Relaxed structures: P3121 GeO2(10-10) on P63/mmc ScAl3C3(0001)

2 cells of GeO2(10-10) on 6 of ScAl3C3(0001), with [0001] along [01-10]; the film is strained by +2.5% and +1.8% in the plane and −1.1% along its normal. The learned potential PET-MAD placed the film on the substrate, for up to three pairs of terminations. DFT then relaxed up to 6 Å on each side of the interface, with the rest of the substrate held and the rest of the film rigid, and the same atoms of each slab alone.

The interface (54 Al, 54 C, 30 Ge, 60 O and 18 Sc atoms), relaxed in r2SCAN+rVV10:
216
Lattice="-5.0137 -2.8947 0 5.0137 -8.684 0 0 0 57.6" pbc="T T F"
Sc 0.122 -11.506 6.603
Sc -1.55 -8.611 6.603
Sc -3.221 -5.717 6.603
C 3.436 -7.667 7.647
C 1.765 -4.772 7.647
C 0.093 -1.877 7.647
C 1.58 -10.664 7.852
C -0.091 -7.769 7.852
C -1.762 -4.874 7.852
Al 1.574 -6.812 8.252
Al -0.097 -3.917 8.252
Al -1.768 -1.022 8.252
Al 0.094 -9.594 8.498
Al -1.577 -6.699 8.498
Al -3.249 -3.804 8.498
Al 0.002 -7.719 10.412
Al 3.334 -7.726 10.366
C 1.672 -6.756 10.366
Al -1.669 -4.825 10.412
Al 1.662 -4.832 10.366
C 0 -3.861 10.366
Al -3.341 -1.93 10.412
Al -0.009 -1.937 10.366
C -1.671 -0.967 10.366
C -0.008 -9.655 10.46
C -1.68 -6.76 10.46
C -3.351 -3.866 10.46
Al 0 -9.649 12.429
Al -1.671 -6.754 12.429
Al 1.671 -6.754 12.429
Al -3.343 -3.86 12.429
Al 0 -3.86 12.429
Al -1.671 -0.965 12.429
C 0 -7.719 13.138
C 3.342 -7.719 13.138
C -1.671 -4.824 13.138
C 1.671 -4.824 13.138
C -3.343 -1.93 13.138
C 0 -1.93 13.138
Sc 1.671 -8.684 14.594
Sc 0 -5.789 14.594
Sc 3.342 -5.789 14.594
Sc -1.671 -2.895 14.594
Sc 1.671 -2.895 14.594
Sc 0 0 14.594
C 0 -9.649 16.05
C -1.671 -6.754 16.05
C 1.671 -6.754 16.05
C -3.343 -3.86 16.05
C 0 -3.86 16.05
C -1.671 -0.965 16.05
Al 0 -7.719 16.758
Al 3.342 -7.719 16.758
Al -1.671 -4.824 16.758
Al 1.671 -4.824 16.758
Al -3.343 -1.93 16.758
Al 0 -1.93 16.758
Al 0 -9.649 18.766
C 0 -7.719 18.766
C 3.342 -7.719 18.766
Al -1.671 -6.754 18.766
Al 1.671 -6.754 18.766
C -1.671 -4.824 18.766
C 1.671 -4.824 18.766
Al -3.343 -3.86 18.766
Al 0 -3.86 18.766
C -3.343 -1.93 18.766
C 0 -1.93 18.766
Al -1.671 -0.965 18.766
Al 0 -7.719 20.774
Al 3.342 -7.719 20.774
Al -1.671 -4.824 20.774
Al 1.671 -4.824 20.774
Al -3.343 -1.93 20.774
Al 0 -1.93 20.774
C 0 -9.649 21.483
C -1.671 -6.754 21.483
C 1.671 -6.754 21.483
C -3.343 -3.86 21.483
C 0 -3.86 21.483
C -1.671 -0.965 21.483
Sc 1.671 -8.684 22.939
Sc 0 -5.789 22.939
Sc 3.342 -5.789 22.939
Sc -1.671 -2.895 22.939
Sc 1.671 -2.895 22.939
Sc 0 0 22.939
C 0 -7.719 24.395
C 3.342 -7.719 24.395
C -1.671 -4.824 24.395
C 1.671 -4.824 24.395
C -3.343 -1.93 24.395
C 0 -1.93 24.395
Al 0 -9.649 25.104
Al -1.671 -6.754 25.104
Al 1.671 -6.754 25.104
Al -3.343 -3.86 25.104
Al 0 -3.86 25.104
Al -1.671 -0.965 25.104
Al 0.019 -1.905 26.924
Al 3.361 -7.718 26.995
Al 1.682 -4.84 27.014
C 0.018 -9.683 27.118
Al -0.038 -7.765 27.113
C 1.653 -6.784 27.066
C -1.678 -6.746 27.083
C -3.341 -3.874 27.127
C 0.046 -3.822 27.133
C -1.614 -0.939 27.208
Al -1.643 -4.787 27.299
Al -3.279 -1.939 27.406
Al 1.605 -6.835 29.003
Al -1.773 -6.694 29.045
Al 0.025 -9.768 29.151
Al -3.403 -3.925 29.166
Al 0.106 -3.79 29.152
Al 3.397 -9.538 29.36
C -1.595 -4.796 29.605
C -3.272 -1.97 29.609
C -0.088 -7.761 29.718
C 1.691 -4.954 29.768
C 3.226 -7.558 29.924
C 0.014 -2.009 30.146
Ge 3.278 -5.719 30.726
Sc -0.036 -5.766 31.081
Sc -1.901 -3.021 31.272
Sc 1.349 -8.434 31.537
Ge 0.647 -2.082 31.96
O -1.174 -7.46 32.079
O 2.5 -9.83 32.22
O -1.152 -4.807 32.404
O -3.551 -3.529 32.58
O -0.044 -9.559 32.747
O 1.356 -6.705 32.738
O 1.533 -3.381 32.791
O -0.716 -2.447 33.07
Ge 1.21 -10.579 33.234
Ge -1.8 -6.246 33.193
Ge 1.021 -6.417 34.443
O -0.757 -6.277 34.621
Ge -1.223 -2.041 34.675
O -2.972 -1.847 34.775
O 2.068 -5.032 34.879
O -0.284 -0.583 34.933
O 1.381 -7.66 35.661
O -0.963 -3.321 35.844
O -2.987 -5.403 36.186
O -0.533 -9.727 36.256
Ge 2.378 -4.219 36.424
Ge 4.888 -8.496 36.495
Ge 0.261 -8.306 36.877
Ge -2.245 -3.964 36.877
O -1.034 -7.163 37.137
O -3.541 -2.821 37.137
O 3.717 -9.354 37.47
O 1.211 -5.012 37.47
O 1.033 -8.578 38.422
O -1.474 -4.236 38.422
Ge 2.746 -8.726 38.776
Ge 0.239 -4.384 38.776
O 3.477 -7.172 39.129
O 0.97 -2.83 39.129
O 2.819 -9.881 40.084
O 0.312 -5.539 40.084
O -1.743 -7.564 40.413
O -4.25 -3.222 40.413
Ge 3.624 -6.361 40.669
Ge 1.117 -2.019 40.669
Ge 1.515 -10.477 41.098
Ge -0.992 -6.135 41.098
O 0.219 -9.335 41.359
O -2.288 -4.992 41.359
O 2.464 -7.183 41.692
O -0.043 -2.841 41.692
O -0.221 -6.407 42.643
O -2.727 -2.065 42.643
Ge 1.493 -6.555 42.998
Ge -1.014 -2.213 42.998
O 2.224 -5.001 43.351
O -0.283 -0.659 43.351
O 1.565 -7.71 44.306
O -0.942 -3.368 44.306
O -0.49 -9.735 44.634
O -2.997 -5.393 44.634
Ge 4.877 -8.532 44.89
Ge 2.37 -4.19 44.89
Ge 0.261 -8.306 45.32
Ge -2.245 -3.964 45.32
O -1.034 -7.163 45.58
O -3.541 -2.821 45.58
O 3.717 -9.354 45.913
O 1.211 -5.012 45.913
O 1.048 -8.586 46.851
O -1.459 -4.244 46.851
Ge 2.759 -8.628 47.186
Ge 0.252 -4.286 47.186
O 3.445 -7.013 47.363
O 0.938 -2.671 47.363
O 2.836 -9.53 48.66
O -1.718 -7.366 48.717
O 0.329 -5.188 48.66
O -4.225 -3.024 48.717
Ge 3.519 -6.195 48.892
Ge 1.012 -1.853 48.892
O 0.011 -9.208 49.765
O -2.496 -4.866 49.765
O 2.203 -6.842 49.887
O -0.304 -2.5 49.887
Ge 0.625 -10.769 50.207
Ge -1.882 -6.427 50.207
Ge 0.99 -5.621 50.218
Ge -1.517 -1.279 50.218
O 4.359 -8.705 51.101
O -0.39 -6.234 51.098
O 1.852 -4.363 51.101
O -2.897 -1.892 51.098

The strained slab of P3121 GeO2(10-10) alone (30 Ge and 60 O atoms), relaxed in r2SCAN+rVV10:
90
Lattice="-5.0137 -2.8947 0 5.0137 -8.684 0 0 0 33.6" pbc="T T F"
O 1.869 -8.982 6.857
O -0.568 -4.683 6.862
O -2.08 -7.113 7.928
O -4.585 -2.773 7.924
Ge 1.356 -9.96 8.045
Ge -1.136 -5.628 8.05
O 2.466 -6.961 8.774
O -0.036 -2.619 8.771
O 0.07 -8.668 9.13
Ge -1.728 -8.349 9.088
O -2.431 -4.322 9.117
Ge -4.232 -4.007 9.085
O -0.231 -6.007 9.605
O -2.732 -1.658 9.587
Ge 1.029 -7.21 9.727
Ge -1.477 -2.865 9.721
O 2.505 -5.052 10.605
O 0.004 -0.707 10.603
O 1.531 -7.671 11.339
O -0.981 -3.325 11.335
O -0.342 -9.762 11.92
O -2.848 -5.42 11.918
Ge 0.054 -11.447 12.119
Ge -2.453 -7.104 12.118
Ge 0.441 -8.318 12.536
Ge -2.066 -3.976 12.536
O -0.855 -7.176 12.796
O -3.362 -2.834 12.796
O 1.39 -5.025 13.129
O -1.117 -0.683 13.129
O 1.212 -8.591 14.081
O -1.295 -4.249 14.081
Ge 2.925 -8.739 14.435
Ge 0.418 -4.397 14.435
O 3.656 -7.185 14.788
O 1.149 -2.843 14.788
O 0.491 -5.552 15.743
O -2.016 -1.21 15.743
O -1.564 -7.577 16.072
O -4.071 -3.235 16.072
Ge -1.211 -9.269 16.328
Ge -3.718 -4.927 16.328
Ge 1.694 -10.489 16.757
Ge -0.813 -6.147 16.757
O 0.399 -9.347 17.018
O -2.108 -5.005 17.018
O 2.643 -7.196 17.351
O 0.137 -2.854 17.351
O -0.041 -6.42 18.302
O -2.548 -2.078 18.302
Ge 1.672 -6.568 18.657
Ge -0.835 -2.226 18.657
O 2.403 -5.014 19.01
O -0.104 -0.672 19.01
O 1.745 -7.723 19.965
O -0.762 -3.381 19.965
O -0.31 -9.748 20.293
O -2.817 -5.406 20.293
Ge 0.043 -11.44 20.549
Ge -2.464 -7.098 20.549
Ge 0.441 -8.318 20.979
Ge -2.066 -3.976 20.979
O -0.855 -7.176 21.24
O -3.362 -2.834 21.24
O 1.39 -5.025 21.573
O -1.117 -0.683 21.573
O 1.227 -8.599 22.511
O -1.28 -4.257 22.511
Ge 2.938 -8.641 22.846
Ge 0.432 -4.299 22.846
O 3.624 -7.026 23.022
O 1.117 -2.684 23.022
O 3.015 -9.543 24.319
O 0.508 -5.201 24.319
O -1.539 -7.379 24.376
O -4.045 -3.037 24.376
Ge -1.316 -9.103 24.551
Ge -3.822 -4.761 24.551
O 0.19 -9.221 25.424
O -2.317 -4.879 25.424
O 2.382 -6.855 25.547
O -0.125 -2.513 25.547
Ge 0.804 -10.782 25.866
Ge -1.703 -6.44 25.866
Ge 1.169 -5.634 25.877
Ge -1.338 -1.292 25.877
O 4.538 -8.718 26.76
O -0.211 -6.247 26.757
O 2.031 -4.376 26.76
O -2.718 -1.905 26.757

The interface (54 Al, 54 C, 30 Ge, 60 O and 18 Sc atoms), relaxed in r2SCAN+rVV10:
216
Lattice="-5.0137 -2.8947 0 5.0137 -8.684 0 0 0 60.48" pbc="T T F"
Sc 0.122 -11.506 7.499
Sc -1.55 -8.611 7.499
Sc -3.221 -5.717 7.499
C 3.436 -7.667 8.543
C 1.765 -4.772 8.543
C 0.093 -1.877 8.543
C 1.58 -10.664 8.748
C -0.091 -7.769 8.748
C -1.762 -4.874 8.748
Al 1.574 -6.812 9.147
Al -0.097 -3.917 9.147
Al -1.768 -1.022 9.147
Al 0.094 -9.594 9.393
Al -1.577 -6.699 9.393
Al -3.249 -3.804 9.393
Al 0.002 -7.719 11.308
Al 3.334 -7.726 11.262
C 1.672 -6.756 11.262
Al -1.669 -4.825 11.308
Al 1.662 -4.832 11.262
C 0 -3.861 11.262
Al -3.341 -1.93 11.308
Al -0.009 -1.937 11.262
C -1.671 -0.967 11.262
C -0.008 -9.655 11.356
C -1.68 -6.76 11.356
C -3.351 -3.866 11.356
Al 0 -9.649 13.325
Al -1.671 -6.754 13.325
Al 1.671 -6.754 13.325
Al -3.343 -3.86 13.325
Al 0 -3.86 13.325
Al -1.671 -0.965 13.325
C 0 -7.719 14.033
C 3.342 -7.719 14.033
C -1.671 -4.824 14.033
C 1.671 -4.824 14.033
C -3.343 -1.93 14.033
C 0 -1.93 14.033
Sc 1.671 -8.684 15.489
Sc 0 -5.789 15.489
Sc 3.342 -5.789 15.489
Sc -1.671 -2.895 15.489
Sc 1.671 -2.895 15.489
Sc 0 0 15.489
C 0 -9.649 16.945
C -1.671 -6.754 16.945
C 1.671 -6.754 16.945
C -3.343 -3.86 16.945
C 0 -3.86 16.945
C -1.671 -0.965 16.945
Al 0 -7.719 17.654
Al 3.342 -7.719 17.654
Al -1.671 -4.824 17.654
Al 1.671 -4.824 17.654
Al -3.343 -1.93 17.654
Al 0 -1.93 17.654
Al 0 -9.649 19.662
C 0 -7.719 19.662
C 3.342 -7.719 19.662
Al -1.671 -6.754 19.662
Al 1.671 -6.754 19.662
C -1.671 -4.824 19.662
C 1.671 -4.824 19.662
Al -3.343 -3.86 19.662
Al 0 -3.86 19.662
C -3.343 -1.93 19.662
C 0 -1.93 19.662
Al -1.671 -0.965 19.662
Al 0 -7.719 21.67
Al 3.342 -7.719 21.67
Al -1.671 -4.824 21.67
Al 1.671 -4.824 21.67
Al -3.343 -1.93 21.67
Al 0 -1.93 21.67
C 0 -9.649 22.379
C -1.671 -6.754 22.379
C 1.671 -6.754 22.379
C -3.343 -3.86 22.379
C 0 -3.86 22.379
C -1.671 -0.965 22.379
Sc 1.671 -8.684 23.835
Sc 0 -5.789 23.835
Sc 3.342 -5.789 23.835
Sc -1.671 -2.895 23.835
Sc 1.671 -2.895 23.835
Sc 0 0 23.835
C 0 -7.719 25.291
C 3.342 -7.719 25.291
C -1.671 -4.824 25.291
C 1.671 -4.824 25.291
C -3.343 -1.93 25.291
C 0 -1.93 25.291
Al 0 -9.649 26
Al -1.671 -6.754 26
Al 1.671 -6.754 26
Al -3.343 -3.86 26
Al 0 -3.86 26
Al -1.671 -0.965 26
Al 3.349 -7.736 27.824
Al 1.683 -4.833 27.838
Al 0.006 -1.921 27.808
C -0.023 -9.667 28.02
C -1.666 -6.771 28.006
C -3.352 -3.889 28.019
C 0.032 -3.841 28.039
C -1.67 -0.979 27.966
C 1.708 -6.752 28.064
Al 0.03 -7.736 28.217
Al -1.66 -4.821 28.241
Al -3.362 -1.956 28.216
Al -1.649 -0.979 29.933
Al -1.76 -6.861 29.971
Al 0.114 -3.76 30.048
Al -0.15 -9.78 30.052
Al 1.826 -6.773 30.127
Al -3.449 -3.912 30.072
C -1.624 -4.816 30.531
C -3.334 -1.947 30.494
C 0.025 -7.727 30.612
C 1.663 -4.854 30.793
C 3.347 -7.92 30.9
C -0.096 -1.846 30.887
Sc -0.316 -5.912 31.915
Sc 1.498 -8.899 31.959
Sc -1.639 -3.038 32.075
Ge -0.479 -0.378 32.361
Ge 1.757 -4.384 32.635
O 0.037 -4.108 32.967
O 0.328 -10.392 33.086
O 2.937 -9.847 33.078
O -1.987 -6.163 33.265
O 1.873 -5.913 33.625
O 0.068 -1.243 34.069
O 0.476 -8.068 34.227
O -2.119 -3.486 34.232
Ge 0.591 -9.808 34.725
Ge -1.928 -5.152 34.764
Ge -1.412 -1.846 34.854
Ge 0.951 -6.529 34.992
O -0.381 -5.514 35.475
O 2.097 -9.877 35.587
O 4.256 -7.543 35.619
O -3.119 -6.028 35.672
O -0.795 -2.417 36.443
O 1.733 -6.686 36.529
Ge 0.856 -2.523 36.942
Ge 3.406 -6.868 36.971
O -0.845 -8.226 37.3
O -3.404 -3.878 37.312
O 3.45 -8.025 38.256
O 0.943 -3.683 38.256
O 1.395 -10.05 38.584
O -1.112 -5.708 38.584
Ge -0.759 -7.4 38.84
Ge -3.266 -3.058 38.84
Ge 2.146 -8.62 39.269
Ge -0.361 -4.279 39.269
O 0.85 -7.478 39.53
O -1.656 -3.136 39.53
O -1.918 -8.221 39.863
O -4.425 -3.879 39.863
O 2.917 -8.893 40.814
O 0.411 -4.551 40.814
Ge 2.124 -4.699 41.169
Ge -0.383 -0.357 41.169
O 0.348 -10.382 41.522
O -2.159 -6.04 41.522
O 2.196 -5.854 42.477
O -0.31 -1.512 42.477
O 0.141 -7.879 42.805
O -2.366 -3.537 42.805
Ge 0.494 -9.571 43.062
Ge -2.012 -5.229 43.062
Ge 0.893 -6.449 43.491
Ge -1.614 -2.107 43.491
O 2.104 -9.649 43.752
O -0.403 -5.307 43.752
O -0.665 -10.392 44.085
O -3.172 -6.05 44.085
O 1.664 -6.722 45.036
O -0.843 -2.38 45.036
Ge 3.377 -6.87 45.39
Ge 0.87 -2.528 45.39
O -0.906 -8.211 45.743
O -3.412 -3.869 45.743
O 3.45 -8.025 46.699
O 0.943 -3.683 46.699
O 1.395 -10.05 47.027
O -1.112 -5.708 47.027
Ge -0.759 -7.4 47.283
Ge -3.266 -3.058 47.283
Ge 2.14 -8.622 47.691
Ge -0.367 -4.28 47.691
O 0.877 -7.445 47.925
O -1.63 -3.103 47.925
O -1.856 -8.008 48.496
O -4.362 -3.666 48.496
O 2.903 -9.039 49.203
O 0.396 -4.697 49.203
Ge -2.058 -7.322 50.082
Ge -4.564 -2.98 50.082
O 0.042 -9.971 50.209
O -2.465 -5.629 50.209
Ge 2.847 -9.861 50.756
O -0.332 -7.227 50.774
Ge 0.34 -5.519 50.756
O -2.839 -2.885 50.774
O 2.05 -5.534 51.085
O -0.457 -1.192 51.085
Ge 0.168 -8.996 51.75
Ge -2.338 -4.654 51.75
O 1.932 -8.892 51.86
O -0.574 -4.55 51.86
O -0.891 -9.095 52.985
O -3.397 -4.753 52.985

The strained slab of P3121 GeO2(10-10) alone (30 Ge and 60 O atoms), relaxed in r2SCAN+rVV10:
90
Lattice="-5.0137 -2.8947 0 5.0137 -8.684 0 0 0 33.6" pbc="T T F"
O 0.338 -10.307 6.842
O 2.613 -8.421 6.841
O -2.168 -5.962 6.841
O 0.107 -4.072 6.84
Ge 1.252 -9.112 7.732
Ge 4.132 -8.299 7.724
Ge -1.253 -4.766 7.731
Ge 1.627 -3.956 7.724
O 2.076 -5.618 8.056
O -0.432 -1.276 8.061
O 0.207 -7.798 8.172
O -2.301 -3.457 8.175
Ge 0.855 -6.435 9.046
Ge -1.654 -2.094 9.049
O 1.98 -9.722 9.226
O -0.526 -5.381 9.222
O 4.088 -7.506 9.28
O 1.58 -3.169 9.283
O 1.598 -6.786 10.574
O -0.91 -2.445 10.577
Ge 3.342 -6.987 10.752
Ge 0.834 -2.646 10.752
O -0.865 -8.372 11.083
O -3.372 -4.031 11.083
O 3.496 -8.176 12.031
O 0.989 -3.834 12.031
O 1.44 -10.201 12.359
O -1.066 -5.859 12.359
Ge -0.713 -7.551 12.615
Ge -3.22 -3.209 12.615
Ge 2.192 -8.772 13.044
Ge -0.315 -4.43 13.044
O 0.896 -7.629 13.305
O -1.611 -3.287 13.305
O 3.141 -5.478 13.638
O 0.634 -1.136 13.638
O 2.963 -9.044 14.589
O 0.456 -4.702 14.589
Ge 2.17 -4.85 14.944
Ge -0.337 -0.508 14.944
O 0.394 -10.533 15.297
O -2.113 -6.191 15.297
O 2.242 -6.005 16.252
O -0.265 -1.663 16.252
O 0.187 -8.03 16.58
O -2.32 -3.688 16.58
Ge 0.54 -9.722 16.837
Ge -1.967 -5.38 16.837
Ge 0.938 -6.601 17.266
Ge -1.568 -2.259 17.266
O 2.15 -9.8 17.527
O -0.357 -5.458 17.527
O 4.394 -7.649 17.86
O 1.888 -3.307 17.86
O 1.71 -6.873 18.811
O -0.797 -2.531 18.811
Ge 3.423 -7.021 19.165
Ge 0.916 -2.679 19.165
O -0.86 -8.362 19.518
O -3.367 -4.02 19.518
O 3.496 -8.176 20.474
O 0.989 -3.834 20.474
O 1.44 -10.201 20.802
O -1.066 -5.859 20.802
Ge -0.713 -7.551 21.058
Ge -3.22 -3.209 21.058
Ge 2.186 -8.773 21.466
Ge -0.321 -4.431 21.466
O 0.923 -7.596 21.7
O -1.584 -3.254 21.7
O -1.81 -8.159 22.271
O -4.316 -3.817 22.271
O 2.949 -9.19 22.978
O 0.442 -4.848 22.978
Ge -2.012 -7.473 23.857
Ge -4.519 -3.131 23.857
O 0.088 -10.122 23.983
O -2.419 -5.78 23.983
O -0.286 -7.378 24.549
Ge 0.386 -5.67 24.53
O -2.793 -3.037 24.549
Ge -2.121 -1.328 24.53
O 2.096 -5.685 24.86
O -0.411 -1.343 24.86
Ge 0.214 -9.148 25.525
Ge -2.293 -4.806 25.525
O 1.978 -9.043 25.635
O -0.529 -4.701 25.635
O -0.845 -9.246 26.76
O -3.352 -4.904 26.76
